Relaxed structures: I4/mcm Ir3Si(101) on P63/mmc Cd(10-10)

2 cells of Ir3Si(101) on 3 of Cd(10-10), with [11-1] along [0001]; the film is strained by +3.1% and −3.3% in the plane and +0.7% along its normal. The learned potential PET-MAD placed the film on the substrate, for up to three pairs of terminations. DFT then relaxed up to 6 Å on each side of the interface, with the rest of the substrate held and the rest of the film rigid, and the same atoms of each slab alone.

The interface (30 Cd, 36 Ir and 12 Si atoms), relaxed in r2SCAN+rVV10:
78
Lattice="0 5.5486 0 -8.9427 0 0 0 0 38.4" pbc="T T F"
Cd -8.934 4.15 7.109
Cd -5.953 4.15 7.109
Cd -2.972 4.15 7.109
Cd -7.449 1.382 7.581
Cd -4.468 1.382 7.581
Cd -1.487 1.382 7.581
Cd -7.452 4.161 9.742
Cd -4.471 4.161 9.742
Cd -1.49 4.161 9.742
Cd -5.963 1.391 10.396
Cd -2.982 1.391 10.396
Cd -0.001 1.391 10.396
Cd -5.962 4.162 12.27
Cd -2.981 4.162 12.27
Cd 0 4.162 12.27
Cd -7.452 1.387 13.131
Cd -4.471 1.387 13.131
Cd -1.49 1.387 13.131
Cd -7.467 3.863 14.986
Cd -1.514 3.784 15.132
Cd -4.48 3.772 15.185
Cd -2.956 0.865 15.504
Cd -5.991 0.878 15.557
Cd -8.926 1.03 15.586
Cd -8.903 4.383 17.642
Cd -4.432 1.775 17.77
Cd -5.94 4.425 17.819
Cd -1.488 1.772 17.911
Cd -2.973 4.538 17.913
Cd -7.434 1.728 17.99
Ir -3.038 0.812 20.008
Ir -7.515 3.592 19.988
Ir -5.54 1.721 20.242
Ir -1.081 4.478 20.172
Si -7.487 0.336 20.434
Ir -0.503 1.673 20.435
Si -3.034 3.116 20.419
Ir -4.986 4.462 20.408
Ir -7.406 1.98 22.225
Si -0.385 3.342 22.233
Ir -2.928 4.745 22.211
Si -4.856 0.55 22.252
Ir -2.437 1.922 22.444
Ir -6.908 4.694 22.451
Ir -0.446 0.161 22.729
Ir -4.915 2.94 22.737
Ir -6.028 0.981 24.323
Ir -1.555 3.753 24.318
Si -1.69 0.607 24.719
Ir -8.498 1.992 24.677
Si -6.162 3.381 24.723
Ir -4.024 4.767 24.672
Ir -3.603 1.987 24.896
Ir -8.075 4.761 24.896
Ir -1.481 2.19 26.584
Ir -5.952 4.965 26.584
Si -7.85 0.822 26.751
Ir -5.554 2.212 26.779
Si -3.379 3.597 26.751
Ir -1.083 4.987 26.779
Ir -3.551 0.463 27.141
Ir -8.022 3.237 27.141
Ir -0.174 1.222 28.733
Ir -4.646 3.997 28.733
Ir -2.644 2.227 29.024
Ir -7.116 5.001 29.024
Si -4.774 0.859 29.189
Ir -6.674 2.271 29.238
Si -0.303 3.634 29.189
Ir -2.202 5.045 29.238
Ir -4.549 2.483 31.018
Ir -0.077 5.257 31.018
Si -2.087 1.03 31.216
Ir -8.555 2.47 31.184
Si -6.558 3.804 31.216
Ir -4.084 5.245 31.184
Ir -6.522 0.628 31.304
Ir -2.05 3.402 31.304

The strained slab of I4/mcm Ir3Si(101) alone (36 Ir and 12 Si atoms), relaxed in r2SCAN+rVV10:
48
Lattice="0 5.5486 0 -8.9427 0 0 0 0 25.6" pbc="T T F"
Ir -2.992 0.797 7.215
Ir -7.464 3.572 7.215
Si -7.431 0.427 7.284
Ir -5.424 1.727 7.347
Si -2.96 3.201 7.284
Ir -0.953 4.501 7.347
Ir -0.538 1.713 7.528
Ir -5.01 4.487 7.528
Ir -7.389 1.945 9.267
Ir -2.917 4.72 9.267
Si -4.822 0.57 9.371
Si -0.35 3.345 9.371
Ir -2.475 1.985 9.478
Ir -6.947 4.759 9.478
Ir -0.475 0.208 9.809
Ir -4.946 2.982 9.809
Ir -6.034 0.991 11.387
Ir -1.563 3.765 11.387
Ir -8.504 2.015 11.721
Ir -4.033 4.789 11.721
Si -1.721 0.628 11.786
Si -6.193 3.403 11.786
Ir -3.618 2.01 11.96
Ir -8.089 4.784 11.96
Ir -1.496 2.213 13.648
Ir -5.967 4.987 13.648
Si -7.865 0.845 13.815
Ir -5.569 2.235 13.843
Si -3.394 3.619 13.815
Ir -1.098 5.01 13.843
Ir -3.566 0.486 14.205
Ir -8.037 3.26 14.205
Ir -0.189 1.245 15.797
Ir -4.66 4.019 15.797
Ir -2.659 2.249 16.088
Ir -7.131 5.024 16.088
Si -4.789 0.882 16.253
Ir -6.689 2.294 16.302
Si -0.318 3.656 16.253
Ir -2.217 5.068 16.302
Ir -4.564 2.505 18.082
Ir -0.092 5.28 18.082
Ir -8.57 2.493 18.248
Ir -4.099 5.267 18.248
Si -2.102 1.053 18.28
Si -6.573 3.827 18.28
Ir -6.537 0.651 18.368
Ir -2.065 3.425 18.368
